Relaxed point defects in La2ZrTe4Se (Pnma)

Each is one defect in a periodic cell, named by the atoms that it adds and removes. Nearby atoms may have rearranged, and its site needn't be the most stable one. Unless it was free, the lattice is the bulk crystal's, which may come from another functional.

Te in place of one La atom (La15Se8Te33Zr8, charge -2, atomic moments summing to 0.6 μB), relaxed in r2SCAN+rVV10:
64
Lattice="0 9.111 -8.1512 0 9.111 8.1512 12.6097 0 0" pbc="T T T"
La 2.057 9.088 -7.614
Te 5.451 9.46 -6.641
Te 11.779 9.585 -5.633
Te 2.673 6.787 -5.32
Te 2.483 11.349 -5.205
Zr 12.432 6.946 -4.794
Se 6.239 6.797 -4.611
La 8.275 9.08 -4.57
Se 6.399 11.319 -3.559
La 4.327 4.533 -3.525
La 4.216 9.085 -3.446
Zr 0.137 11.502 -3.417
La 4.378 13.502 -3.45
Te 10.145 6.903 -2.921
Te 9.919 11.348 -2.868
Te 0.886 14.174 -2.659
Te 0.79 5.004 -2.562
Te 0.88 8.803 -2.607
Te 7.173 4.905 -1.523
Te 7.024 8.66 -1.531
Te 7.207 14.022 -1.517
Te 3.625 2.231 -1.283
Te 3.564 11.357 -1.169
Te 3.82 6.733 -1.148
Te 3.869 15.93 -1.134
Zr 6.467 2.226 -0.728
Zr 6.397 11.324 -0.717
Se 0.036 2.28 -0.556
La 10.531 4.523 -0.561
Se 0 11.677 -0.622
La 10.513 13.732 -0.632
La 10.976 9.229 -0.459
La 2.091 4.524 0.522
Se 0.042 6.833 0.528
La 1.992 13.71 0.45
Se 12.549 16.001 0.475
Zr 6.123 6.78 0.703
Zr 6.177 15.901 0.699
Te 8.762 11.399 1.046
Te 8.787 2.241 1.118
Te 8.999 6.886 1.153
Te 1.464 9.03 1.241
Te 9.009 15.995 1.249
Te 5.55 4.061 1.502
Te 5.507 9.46 1.519
Te 5.476 13.24 1.501
Te 11.794 4.306 2.524
Te 11.675 13.365 2.566
Te 11.428 9.599 2.736
Te 2.957 6.473 2.856
Te 2.356 11.423 2.912
Zr 0.134 7.021 3.266
La 8.404 4.601 3.49
La 8.211 9.096 3.491
La 8.339 13.681 3.491
Se 6.301 6.756 3.573
La 4.248 9.049 4.517
Se 6.326 11.363 4.571
Zr 0.084 11.473 4.783
Te 10.253 6.899 5.086
Te 9.843 11.39 5.334
Te 1.003 8.815 5.502
Te 7.161 8.665 6.631
La 10.603 9.124 7.599

Te in place of one Zr atom (La16Se8Te33Zr7, charge -2), loosely relaxed in r2SCAN+rVV10:
64
Lattice="0 9.111 -8.1512 0 9.111 8.1512 12.6097 0 0" pbc="T T T"
La 1.981 9.104 -7.599
Te 5.442 9.501 -6.655
Te 11.636 9.465 -5.598
Te 2.715 6.805 -5.337
Te 2.475 11.389 -5.291
Zr 12.461 6.845 -4.801
Se 6.245 6.822 -4.598
La 8.35 9.107 -4.614
Se 6.286 11.39 -3.669
La 4.311 4.528 -3.556
La 4.291 9.124 -3.54
La 4.29 13.654 -3.539
Te 10.156 6.839 -2.963
Te 0.558 11.388 -3.012
Te 0.856 4.943 -2.571
Te 9.527 11.392 -2.558
Te 0.939 8.567 -2.544
Te 0.939 14.211 -2.544
Te 7.16 4.941 -1.503
Te 7.108 8.636 -1.541
Te 7.108 14.145 -1.54
Te 3.601 2.276 -1.255
Te 3.728 11.387 -1.227
Te 3.857 6.778 -1.112
Te 3.859 15.998 -1.112
Zr 6.66 11.39 -0.811
Zr 6.434 2.278 -0.709
Se 0.046 2.278 -0.52
La 10.587 4.559 -0.529
La 10.618 9.143 -0.53
La 10.618 13.636 -0.529
Se 0.059 11.389 -0.286
Se 12.573 6.865 0.519
La 2.076 9.083 0.504
La 2.076 13.693 0.503
Se 12.574 15.912 0.519
La 1.981 4.561 0.552
Zr 6.163 6.835 0.711
Zr 6.163 15.943 0.713
Te 8.755 2.281 1.103
Te 8.997 6.87 1.226
Te 8.825 11.388 1.192
Te 8.997 15.913 1.228
Te 5.442 4.167 1.496
Te 5.528 9.537 1.472
Te 5.53 13.241 1.473
Te 11.635 4.203 2.553
Te 11.756 9.495 2.598
Te 11.756 13.285 2.598
Te 2.715 6.858 2.812
Te 2.481 11.388 2.959
Zr 12.461 6.824 3.351
La 8.349 4.569 3.537
La 8.322 9.087 3.542
La 8.324 13.691 3.541
Se 6.242 6.846 3.551
La 4.309 9.137 4.595
Se 6.374 11.388 4.594
Zr 0.149 11.389 4.793
Te 10.157 6.832 5.19
Te 9.913 11.388 5.322
Te 0.856 8.724 5.582
Te 7.158 8.726 6.65
La 10.588 9.109 7.624

Te in place of one Zr atom (La16Se8Te33Zr7, charge -1, atomic moments summing to 0.6 μB), loosely relaxed in r2SCAN+rVV10:
64
Lattice="0 9.111 -8.1512 0 9.111 8.1512 12.6097 0 0" pbc="T T T"
La 1.993 9.081 -7.608
Te 5.457 9.513 -6.637
Te 11.72 9.442 -5.654
Te 2.722 6.81 -5.325
Te 2.543 11.388 -5.243
Zr 12.486 6.817 -4.778
Se 6.262 6.832 -4.586
La 8.353 9.105 -4.609
Se 6.359 11.389 -3.575
La 4.309 4.534 -3.528
La 4.306 9.109 -3.518
La 4.305 13.669 -3.519
Te 0.261 11.39 -3.417
Te 10.152 6.859 -2.959
Te 9.863 11.387 -2.772
Te 0.865 4.953 -2.562
Te 0.908 8.63 -2.551
Te 0.911 14.15 -2.552
Te 7.147 4.956 -1.5
Te 7.13 8.696 -1.506
Te 7.129 14.082 -1.505
Te 3.62 11.388 -1.252
Te 3.605 2.279 -1.227
Te 3.845 6.82 -1.104
Te 3.846 15.96 -1.107
Zr 6.453 2.279 -0.701
Zr 6.484 11.389 -0.723
La 10.593 4.563 -0.574
Se 0.053 2.279 -0.533
La 10.627 9.153 -0.504
La 10.628 13.625 -0.506
Se 0.08 11.389 -0.283
La 1.993 4.586 0.544
Se 12.561 6.872 0.519
La 2.027 9.12 0.539
La 2.028 13.659 0.534
Se 12.561 15.906 0.519
Zr 6.167 6.833 0.724
Zr 6.166 15.945 0.724
Te 8.781 2.279 1.107
Te 8.774 11.389 1.146
Te 9.005 6.847 1.234
Te 9.004 15.931 1.232
Te 5.458 4.155 1.513
Te 5.474 9.516 1.509
Te 5.473 13.261 1.51
Te 11.72 4.224 2.494
Te 11.733 9.498 2.619
Te 11.735 13.281 2.618
Te 2.723 6.856 2.826
Te 2.478 11.392 2.991
Zr 12.485 6.85 3.373
La 8.354 4.562 3.544
La 8.327 9.083 3.545
La 8.328 13.694 3.545
Se 6.262 6.835 3.566
La 4.308 9.134 4.622
Se 6.378 11.389 4.602
Zr 0.148 11.389 4.8
Te 10.152 6.809 5.194
Te 9.902 11.388 5.321
Te 0.864 8.715 5.587
Te 7.149 8.713 6.653
La 10.595 9.104 7.579

La in place of one Se atom (La17Se7Te32Zr8, charge +1), loosely relaxed in r2SCAN+rVV10:
64
Lattice="0 9.111 -8.1512 0 9.111 8.1512 12.6097 0 0" pbc="T T T"
La 1.937 9.108 -7.582
Te 5.589 9.491 -6.475
Te 11.789 9.467 -5.621
Te 2.672 6.677 -5.397
Te 2.562 11.388 -5.167
Zr 12.474 6.775 -4.812
La 8.531 8.775 -4.731
Se 6.253 6.726 -4.571
La 6.251 11.389 -3.891
La 4.265 4.456 -3.491
La 4.097 8.759 -3.491
Zr 0.113 11.389 -3.466
La 4.096 14.019 -3.492
Te 10.181 6.716 -2.952
Te 9.789 11.389 -2.952
Te 0.85 4.919 -2.564
Te 0.825 8.7 -2.62
Te 0.824 14.079 -2.619
Te 7.037 13.849 -1.75
Te 7.036 8.93 -1.749
Te 7.134 4.958 -1.46
Te 3.808 11.389 -1.527
Te 3.65 2.278 -1.109
Te 3.802 6.693 -1.043
Te 3.803 16.084 -1.043
Zr 6.492 2.277 -0.629
La 10.641 9.156 -0.637
Se 0.102 11.389 -0.633
La 10.64 13.622 -0.637
Se 0.037 2.278 -0.512
La 10.57 4.531 -0.535
Zr 6.498 11.39 -0.364
La 2.046 9.14 0.447
La 2.047 13.638 0.447
Se 12.532 6.866 0.488
Se 12.533 15.911 0.487
La 1.936 4.559 0.569
Zr 6.129 6.851 0.74
Zr 6.128 15.925 0.74
Te 8.97 7.024 1.093
Te 8.917 11.389 1.15
Te 8.969 15.752 1.094
Te 8.765 2.276 1.246
Te 5.358 9.499 1.534
Te 5.359 13.278 1.535
Te 5.59 4.175 1.675
Te 11.788 4.199 2.529
Te 11.792 9.529 2.518
Te 11.793 13.246 2.514
Te 2.67 6.989 2.756
Te 2.435 11.389 2.94
Zr 12.473 6.89 3.342
La 8.533 4.892 3.419
La 8.297 9.158 3.531
La 8.297 13.618 3.532
Se 6.253 6.94 3.579
Se 6.37 11.388 4.62
La 4.266 9.21 4.66
Zr 0.128 11.388 4.763
Te 10.18 6.952 5.203
Te 9.895 11.387 5.342
Te 0.852 8.747 5.588
Te 7.134 8.705 6.69
La 10.572 9.135 7.618

La in place of one Se atom (La17Se7Te32Zr8, charge +3, atomic moments summing to 1.1 μB), loosely relaxed in r2SCAN+rVV10:
64
Lattice="0 9.111 -8.1512 0 9.111 8.1512 12.6097 0 0" pbc="T T T"
La 1.91 9.11 -7.608
Te 5.599 9.501 -6.461
Te 11.784 9.457 -5.626
Te 2.684 6.678 -5.406
Te 2.555 11.386 -5.176
Zr 12.483 6.764 -4.814
La 8.576 8.771 -4.736
Se 6.256 6.745 -4.566
La 6.323 11.389 -3.859
La 4.272 4.452 -3.482
La 4.028 8.755 -3.505
Zr 0.116 11.39 -3.474
La 4.028 14.02 -3.504
Te 10.182 6.721 -2.961
Te 9.797 11.389 -2.944
Te 0.866 4.92 -2.577
Te 0.824 8.701 -2.623
Te 0.822 14.079 -2.62
Te 7.012 8.922 -1.766
Te 7.02 13.855 -1.767
Te 7.114 4.972 -1.453
Te 3.813 11.387 -1.526
Te 3.657 2.277 -1.087
Te 3.804 6.717 -1.038
Te 3.8 16.061 -1.038
Zr 6.497 2.279 -0.628
La 10.66 9.149 -0.628
Se 0.108 11.389 -0.641
La 10.659 13.628 -0.628
Se 0.03 2.278 -0.52
La 10.568 4.531 -0.549
Zr 6.502 11.39 -0.34
La 1.911 4.556 0.544
Se 12.528 6.868 0.486
La 2.027 9.144 0.455
La 2.029 13.632 0.454
Se 12.529 15.908 0.485
Zr 6.109 6.835 0.764
Zr 6.108 15.941 0.763
Te 8.956 7.023 1.083
Te 8.921 11.388 1.143
Te 8.955 15.755 1.084
Te 8.771 2.276 1.25
Te 5.379 9.497 1.543
Te 5.377 13.279 1.546
Te 5.599 4.165 1.691
Te 11.784 4.209 2.525
Te 11.787 9.532 2.518
Te 11.791 13.243 2.515
Te 2.682 6.986 2.748
Te 2.443 11.389 2.94
Zr 12.482 6.902 3.34
La 8.576 4.896 3.414
La 8.296 9.164 3.539
La 8.297 13.613 3.539
Se 6.255 6.922 3.586
Se 6.382 11.389 4.633
La 4.272 9.217 4.666
Zr 0.13 11.388 4.756
Te 10.18 6.946 5.192
Te 9.895 11.389 5.338
Te 0.869 8.748 5.574
Te 7.113 8.696 6.699
La 10.571 9.135 7.602

La in place of one Se atom (La17Se7Te32Zr8, charge +5), loosely relaxed in r2SCAN+rVV10:
64
Lattice="0 9.111 -8.1512 0 9.111 8.1512 12.6097 0 0" pbc="T T T"
La 1.892 9.102 -7.612
Te 5.685 9.545 -6.389
Te 11.818 9.464 -5.634
Te 2.678 6.633 -5.414
Te 2.612 11.384 -5.124
Zr 12.473 6.76 -4.803
La 8.639 8.826 -4.768
Se 6.269 6.754 -4.533
La 6.036 11.387 -3.712
La 3.929 8.65 -3.521
Zr 0.121 11.387 -3.467
La 3.927 14.121 -3.523
La 4.266 4.434 -3.42
Te 10.165 6.742 -2.963
Te 9.822 11.389 -2.949
Te 0.881 4.928 -2.573
Te 0.815 8.69 -2.611
Te 0.814 14.085 -2.608
Te 6.98 9.049 -1.843
Te 6.979 13.725 -1.843
Te 3.815 11.384 -1.465
Te 7.097 4.988 -1.434
Te 3.683 2.273 -1.019
Te 3.823 6.738 -0.991
Te 3.823 16.034 -0.991
Zr 6.527 2.277 -0.625
La 10.58 4.53 -0.566
La 10.677 9.134 -0.631
Se 0.102 11.388 -0.647
La 10.676 13.644 -0.633
Se 0.045 2.276 -0.531
Zr 6.486 11.387 -0.101
La 1.893 4.558 0.539
Se 12.525 6.864 0.489
La 1.992 9.164 0.465
La 1.995 13.608 0.466
Se 12.526 15.907 0.489
Zr 6.118 6.774 0.826
Zr 6.118 16 0.826
Te 8.954 7.024 1.079
Te 8.967 11.388 1.147
Te 8.954 15.75 1.081
Te 8.828 2.273 1.199
Te 5.365 9.458 1.579
Te 5.366 13.315 1.584
Te 5.682 4.118 1.762
Te 11.821 4.2 2.517
Te 11.802 9.533 2.521
Te 11.803 13.24 2.518
Te 2.677 7.029 2.736
Te 2.477 11.383 2.966
Zr 12.473 6.904 3.349
La 8.637 4.835 3.379
Se 6.269 6.907 3.616
La 8.311 9.15 3.555
La 8.312 13.624 3.557
Se 6.394 11.387 4.639
La 4.272 9.221 4.728
Zr 0.147 11.386 4.758
Te 10.162 6.922 5.185
Te 9.91 11.387 5.321
Te 0.882 8.735 5.577
Te 7.099 8.677 6.719
La 10.582 9.132 7.583

La in place of one Se atom (La17Se7Te32Zr8, charge +2, atomic moments summing to 0.5 μB), loosely relaxed in r2SCAN+rVV10:
64
Lattice="0 9.111 -8.1512 0 9.111 8.1512 12.6097 0 0" pbc="T T T"
La 1.925 9.113 -7.597
Te 5.583 9.503 -6.487
Te 11.784 9.464 -5.623
Te 2.681 6.689 -5.4
Te 2.558 11.388 -5.169
Zr 12.48 6.772 -4.814
La 8.536 8.796 -4.725
Se 6.255 6.748 -4.571
La 6.274 11.389 -3.852
La 4.271 4.455 -3.492
La 4.071 8.765 -3.496
Zr 0.118 11.389 -3.466
La 4.07 14.011 -3.496
Te 10.177 6.726 -2.963
Te 9.803 11.391 -2.935
Te 0.861 4.922 -2.573
Te 0.827 8.7 -2.622
Te 0.824 14.078 -2.619
Te 7.028 8.903 -1.737
Te 7.032 13.873 -1.738
Te 7.127 4.965 -1.463
Te 3.79 11.388 -1.499
Te 3.649 2.279 -1.109
Te 3.803 6.709 -1.043
Te 3.799 16.068 -1.043
Zr 6.495 2.277 -0.64
La 10.646 9.151 -0.627
Se 0.102 11.389 -0.635
La 10.645 13.626 -0.625
Se 0.036 2.279 -0.518
La 10.567 4.532 -0.545
Zr 6.507 11.389 -0.36
Se 12.531 6.862 0.486
La 2.034 9.142 0.453
La 2.034 13.633 0.454
Se 12.533 15.914 0.485
La 1.926 4.555 0.555
Zr 6.12 6.84 0.749
Zr 6.118 15.935 0.75
Te 8.965 7.014 1.099
Te 8.962 15.765 1.1
Te 8.776 2.277 1.225
Te 8.925 11.387 1.154
Te 5.372 9.491 1.537
Te 5.37 13.284 1.539
Te 5.581 4.163 1.664
Te 11.784 4.203 2.528
Te 11.795 9.528 2.516
Te 11.795 13.248 2.514
Te 2.681 6.979 2.754
Te 2.446 11.387 2.939
Zr 12.479 6.894 3.34
La 8.536 4.871 3.424
La 8.293 9.159 3.536
La 8.293 13.618 3.535
Se 6.255 6.918 3.58
Se 6.377 11.388 4.621
La 4.273 9.211 4.66
Zr 0.133 11.389 4.757
Te 10.176 6.94 5.191
Te 9.901 11.39 5.331
Te 0.865 8.747 5.578
Te 7.127 8.7 6.69
La 10.57 9.135 7.605

La in place of one Se atom (La17Se7Te32Zr8, charge +4, atomic moments summing to 0.5 μB), loosely relaxed in r2SCAN+rVV10:
64
Lattice="0 9.111 -8.1512 0 9.111 8.1512 12.6097 0 0" pbc="T T T"
La 1.908 9.1 -7.607
Te 5.603 9.488 -6.452
Te 11.795 9.453 -5.636
Te 2.682 6.661 -5.405
Te 2.566 11.389 -5.18
Zr 12.482 6.757 -4.815
La 8.608 8.764 -4.759
Se 6.266 6.734 -4.565
La 6.334 11.387 -3.935
La 3.996 8.751 -3.519
Zr 0.12 11.389 -3.486
La 3.995 14.025 -3.518
La 4.265 4.457 -3.449
Te 10.178 6.721 -2.959
Te 9.811 11.39 -2.966
Te 0.871 4.922 -2.575
Te 0.822 8.697 -2.627
Te 0.82 14.08 -2.625
Te 7.004 9.009 -1.81
Te 7.003 13.765 -1.811
Te 3.835 11.387 -1.545
Te 7.109 4.98 -1.447
Te 3.663 2.279 -1.056
Te 3.811 6.743 -1.027
Te 3.81 16.033 -1.026
Se 0.108 11.388 -0.652
Zr 6.498 2.279 -0.629
La 10.573 4.532 -0.551
La 10.672 9.146 -0.647
La 10.672 13.632 -0.647
Se 0.03 2.278 -0.518
Zr 6.448 11.388 -0.183
La 1.905 4.567 0.542
Se 12.527 6.875 0.482
La 2.012 9.154 0.453
La 2.013 13.621 0.453
Se 12.53 15.901 0.482
Zr 6.114 6.825 0.773
Zr 6.115 15.953 0.771
Te 8.953 7.04 1.068
Te 8.926 11.388 1.128
Te 8.953 15.738 1.069
Te 8.76 2.277 1.256
Te 5.348 9.484 1.572
Te 5.348 13.293 1.569
Te 5.605 4.179 1.7
Te 11.795 4.213 2.515
Te 11.786 9.541 2.514
Te 11.789 13.234 2.512
Te 2.682 7.003 2.748
Te 2.451 11.387 2.961
Zr 12.482 6.909 3.338
La 8.609 4.904 3.391
La 8.311 9.165 3.546
La 8.31 13.612 3.546
Se 6.266 6.932 3.588
Se 6.383 11.389 4.631
La 4.266 9.209 4.704
Zr 0.126 11.388 4.758
Te 10.18 6.948 5.193
Te 9.891 11.389 5.348
Te 0.872 8.746 5.576
Te 7.11 8.689 6.705
La 10.577 9.133 7.599

La in place of one Te atom (La17Se8Te31Zr8, charge +1), relaxed in r2SCAN+rVV10:
64
Lattice="0 9.111 -8.1512 0 9.111 8.1512 12.6097 0 0" pbc="T T T"
La 1.887 8.981 -7.662
La 5.596 10.293 -6.581
Te 11.845 9.425 -5.575
Te 2.792 6.844 -5.33
Te 2.6 11.274 -5.23
Se 6.192 7.667 -5.026
Zr 12.564 6.73 -4.769
La 8.733 9.046 -4.51
Se 6.347 11.344 -3.704
La 4.119 4.394 -3.493
La 4.289 13.648 -3.516
Zr 0.2 11.327 -3.368
La 4.166 9.078 -3.322
Te 10.233 6.703 -2.922
Te 9.965 11.444 -2.81
Te 0.895 4.845 -2.556
Te 0.845 13.996 -2.555
Te 0.838 8.655 -2.523
Te 6.954 5.306 -1.862
Te 7.084 14.057 -1.55
Te 7.193 8.802 -1.518
Te 3.593 11.414 -1.179
Te 3.851 2.165 -1.078
Zr 6.862 2.583 -1.133
Te 3.783 6.785 -1.07
Te 3.724 15.861 -1.147
Zr 6.424 11.431 -0.687
Se 0.086 2.228 -0.51
La 10.706 4.493 -0.478
La 10.606 9.091 -0.513
Se 0.073 11.334 -0.49
La 10.613 13.611 -0.499
La 2.066 4.506 0.573
Se 12.565 6.778 0.551
Zr 6.182 6.962 0.635
La 1.999 9.056 0.573
La 2.022 13.649 0.597
Se 12.524 15.823 0.561
Zr 6.042 15.889 0.598
Te 8.742 2.217 1.148
Te 8.761 11.354 1.091
Te 9.001 6.764 1.184
Te 8.953 15.846 1.199
Te 5.565 4.284 1.403
Te 5.408 9.539 1.485
Te 5.423 13.306 1.616
Te 11.821 4.079 2.58
Te 11.653 9.44 2.604
Te 11.686 13.193 2.63
Te 2.683 6.805 2.869
Te 2.38 11.278 3.039
Zr 12.435 6.764 3.396
La 8.288 4.578 3.527
La 8.333 9.091 3.491
La 8.361 13.637 3.483
Se 6.252 6.888 3.577
Se 6.357 11.343 4.363
La 4.305 9.079 4.657
Zr 0.026 11.317 4.806
Te 10.08 6.81 5.211
Te 9.727 11.366 5.448
Te 0.761 8.664 5.6
Te 6.901 8.823 6.939
La 10.627 9.021 7.656

La in place of one Te atom (La17Se8Te31Zr8, charge +3, atomic moments summing to 1.1 μB), relaxed in r2SCAN+rVV10:
64
Lattice="0 9.111 -8.1512 0 9.111 8.1512 12.6097 0 0" pbc="T T T"
La 1.839 8.979 -7.679
La 5.578 10.327 -6.594
Te 11.814 9.434 -5.565
Te 2.743 6.854 -5.288
Te 2.606 11.243 -5.227
Se 6.149 7.771 -5.105
Zr 12.512 6.739 -4.743
La 8.722 9.06 -4.481
Se 6.317 11.337 -3.725
La 4.114 4.405 -3.497
La 4.286 13.671 -3.518
Zr 0.182 11.335 -3.358
La 4.145 9.063 -3.228
Te 10.199 6.712 -2.905
Te 9.951 11.453 -2.8
Te 0.874 13.999 -2.56
Te 0.869 4.843 -2.535
Te 0.827 8.664 -2.517
Te 6.929 5.314 -1.9
Te 7.099 14.055 -1.568
Te 7.175 8.811 -1.522
Te 3.591 11.441 -1.172
Te 3.823 2.155 -1.085
Zr 6.842 2.613 -1.121
Te 3.765 6.779 -1.058
Te 3.72 15.907 -1.136
Zr 6.427 11.44 -0.686
Se 0.066 2.208 -0.507
La 10.717 4.512 -0.469
La 10.613 9.103 -0.506
Se 0.068 11.351 -0.487
La 10.602 13.617 -0.506
La 2.042 4.509 0.58
Se 12.567 6.786 0.557
Zr 6.179 6.989 0.632
La 1.977 9.072 0.594
La 1.995 13.65 0.598
Se 12.495 15.842 0.559
Zr 6.071 15.88 0.56
Te 8.757 11.346 1.099
Te 8.742 2.229 1.155
Te 8.995 6.779 1.173
Te 8.953 15.85 1.23
Te 5.589 4.301 1.362
Te 5.409 9.557 1.491
Te 5.419 13.338 1.61
Te 11.813 4.08 2.588
Te 11.654 9.443 2.61
Te 11.71 13.195 2.615
Te 2.69 6.801 2.86
Te 2.386 11.291 3.048
Zr 12.44 6.765 3.398
La 8.301 4.592 3.516
La 8.327 9.077 3.515
La 8.38 13.606 3.467
Se 6.241 6.877 3.563
Se 6.345 11.363 4.375
La 4.303 9.074 4.635
Zr 0.029 11.309 4.804
Te 10.088 6.8 5.203
Te 9.734 11.389 5.445
Te 0.744 8.657 5.596
Te 7.005 8.818 6.848
La 10.542 9.016 7.638

La in place of one Te atom (La17Se8Te31Zr8, charge +5), loosely relaxed in r2SCAN+rVV10:
64
Lattice="0 9.111 -8.1512 0 9.111 8.1512 12.6097 0 0" pbc="T T T"
La 1.746 8.993 -7.656
La 5.507 10.438 -6.518
Te 11.787 9.434 -5.538
Te 2.706 6.841 -5.267
Se 6.057 7.857 -5.289
Te 2.61 11.234 -5.213
Zr 12.487 6.735 -4.722
La 8.697 9.049 -4.477
Se 6.304 11.326 -3.721
La 4.073 4.392 -3.487
La 4.281 13.691 -3.469
Zr 0.187 11.33 -3.336
La 4.124 9.026 -3.19
Te 10.166 6.701 -2.891
Te 9.956 11.428 -2.8
Te 0.928 13.998 -2.554
Te 0.853 4.833 -2.522
Te 0.833 8.65 -2.502
Te 6.903 5.346 -1.969
Te 7.181 14.002 -1.606
Te 7.143 8.796 -1.544
Zr 6.931 2.689 -1.234
Te 3.601 11.44 -1.16
Te 3.865 2.143 -1.069
Te 3.774 6.739 -1.044
Te 3.785 16.001 -1.018
Zr 6.432 11.414 -0.676
Se 0.063 2.196 -0.507
La 10.76 4.525 -0.465
La 10.642 9.089 -0.506
Se 0.082 11.345 -0.478
La 10.63 13.595 -0.509
Zr 6.239 15.724 0.49
La 2.036 4.492 0.588
Se 12.587 6.778 0.573
Zr 6.192 7.019 0.634
La 1.979 9.061 0.618
La 1.986 13.64 0.616
Se 12.497 15.835 0.564
Te 8.711 2.211 1.117
Te 8.768 11.319 1.087
Te 9.003 6.778 1.152
Te 5.693 4.311 1.291
Te 9.021 15.839 1.279
Te 5.404 9.559 1.507
Te 5.438 13.317 1.626
Te 11.809 4.065 2.603
Te 11.657 9.432 2.622
Te 11.727 13.181 2.617
Te 2.71 6.768 2.868
Te 2.394 11.281 3.055
Zr 12.456 6.756 3.408
La 8.432 13.539 3.442
La 8.356 4.576 3.481
La 8.343 9.041 3.501
Se 6.241 6.835 3.563
Se 6.341 11.352 4.347
La 4.289 9.055 4.63
Zr 0.042 11.294 4.802
Te 10.105 6.789 5.205
Te 9.732 11.382 5.456
Te 0.774 8.645 5.596
Te 6.999 8.847 6.898
La 10.528 9.005 7.628

La in place of one Te atom (La17Se8Te31Zr8, charge -1), relaxed in r2SCAN+rVV10:
64
Lattice="0 9.111 -8.1512 0 9.111 8.1512 12.6097 0 0" pbc="T T T"
La 1.948 9.023 -7.709
Te 5.151 9.541 -6.555
Te 11.778 9.509 -5.643
Te 2.754 6.702 -5.406
Zr 12.545 6.824 -4.861
La 2.97 11.389 -4.739
Se 6.375 6.742 -4.584
La 8.445 9.066 -4.584
La 4.309 4.469 -3.588
Se 6.216 11.389 -3.63
Zr 12.379 11.389 -3.405
La 4.614 8.777 -3.319
La 4.612 13.999 -3.32
Te 10.276 6.872 -2.955
Te 1.244 8.941 -2.91
Te 1.243 13.837 -2.913
Te 9.656 11.387 -2.685
Te 0.855 4.974 -2.619
Te 7.136 4.922 -1.43
Te 7.258 8.67 -1.441
Te 3.626 11.387 -1.438
Te 7.258 14.104 -1.442
Te 3.54 2.276 -1.292
Te 3.825 6.726 -1.086
Te 3.826 16.052 -1.089
Zr 6.423 11.388 -0.784
Zr 6.344 2.277 -0.648
La 10.563 4.522 -0.566
Se 12.558 11.389 -0.6
Se 0.028 2.277 -0.531
La 10.495 9.125 -0.445
La 10.495 13.651 -0.446
La 1.946 4.64 0.439
Se 12.534 6.906 0.42
La 2.044 9.138 0.399
La 2.047 13.64 0.397
Se 12.535 15.869 0.419
Zr 6.117 6.776 0.777
Zr 6.118 16 0.777
Te 8.673 2.276 1.171
Te 8.714 11.389 1.174
Te 8.988 6.774 1.256
Te 8.989 16.003 1.256
Te 5.429 9.51 1.428
Te 5.432 13.266 1.43
Te 5.148 4.126 1.595
Te 11.775 4.157 2.507
Te 11.763 9.513 2.56
Te 11.764 13.264 2.559
Te 2.747 6.958 2.742
Te 2.45 11.39 2.884
Zr 12.54 6.842 3.291
La 8.398 9.1 3.545
La 8.4 13.677 3.546
La 8.446 4.598 3.566
Se 6.375 6.921 3.567
La 4.307 9.195 4.559
Se 6.41 11.388 4.604
Zr 0.17 11.388 4.766
Te 10.271 6.794 5.199
Te 9.925 11.388 5.308
Te 0.86 8.693 5.532
Te 7.135 8.743 6.72
La 10.566 9.143 7.586

La in place of one Te atom (La17Se8Te31Zr8, charge -3), loosely relaxed in r2SCAN+rVV10:
64
Lattice="0 9.111 -8.1512 0 9.111 8.1512 12.6097 0 0" pbc="T T T"
La 1.959 9.01 -7.699
Te 5.188 9.548 -6.565
Te 11.837 9.527 -5.641
Te 2.758 6.7 -5.41
Zr 12.537 6.835 -4.867
La 2.965 11.387 -4.798
Se 6.366 6.719 -4.569
La 8.418 9.071 -4.592
La 4.318 4.462 -3.579
Se 6.236 11.389 -3.641
La 4.582 8.774 -3.352
Zr 12.414 11.388 -3.394
La 4.583 14.004 -3.351
Te 10.282 6.878 -2.95
Te 1.257 8.93 -2.905
Te 1.261 13.845 -2.91
Te 9.675 11.388 -2.705
Te 0.87 4.963 -2.624
Te 3.622 11.388 -1.476
Te 7.143 4.931 -1.42
Te 7.235 8.666 -1.446
Te 7.236 14.111 -1.445
Te 3.561 2.277 -1.266
Te 3.832 6.728 -1.092
Te 3.833 16.053 -1.093
Zr 6.409 11.388 -0.788
Zr 6.37 2.276 -0.656
Se 12.566 11.391 -0.6
Se 0.034 2.277 -0.54
La 10.557 4.537 -0.538
La 10.446 9.159 -0.427
La 10.444 13.615 -0.422
Se 12.528 6.915 0.411
La 2.062 9.143 0.384
La 2.063 13.635 0.382
Se 12.529 15.86 0.411
La 1.957 4.657 0.451
Zr 6.109 6.787 0.792
Zr 6.109 15.989 0.792
Te 8.706 2.275 1.168
Te 8.68 11.385 1.195
Te 8.982 6.78 1.271
Te 8.981 15.997 1.271
Te 5.382 9.528 1.41
Te 5.383 13.249 1.409
Te 5.185 4.119 1.586
Te 11.837 4.136 2.508
Te 11.743 9.512 2.565
Te 11.742 13.264 2.565
Te 2.757 6.967 2.74
Te 2.427 11.39 2.895
Zr 12.536 6.831 3.285
La 8.429 9.088 3.549
La 8.429 13.685 3.549
La 8.419 4.594 3.559
Se 6.366 6.946 3.582
La 4.316 9.204 4.571
Se 6.409 11.387 4.595
Zr 0.135 11.388 4.775
Te 10.281 6.784 5.203
Te 9.913 11.387 5.329
Te 0.868 8.702 5.529
Te 7.143 8.732 6.728
La 10.559 9.127 7.613
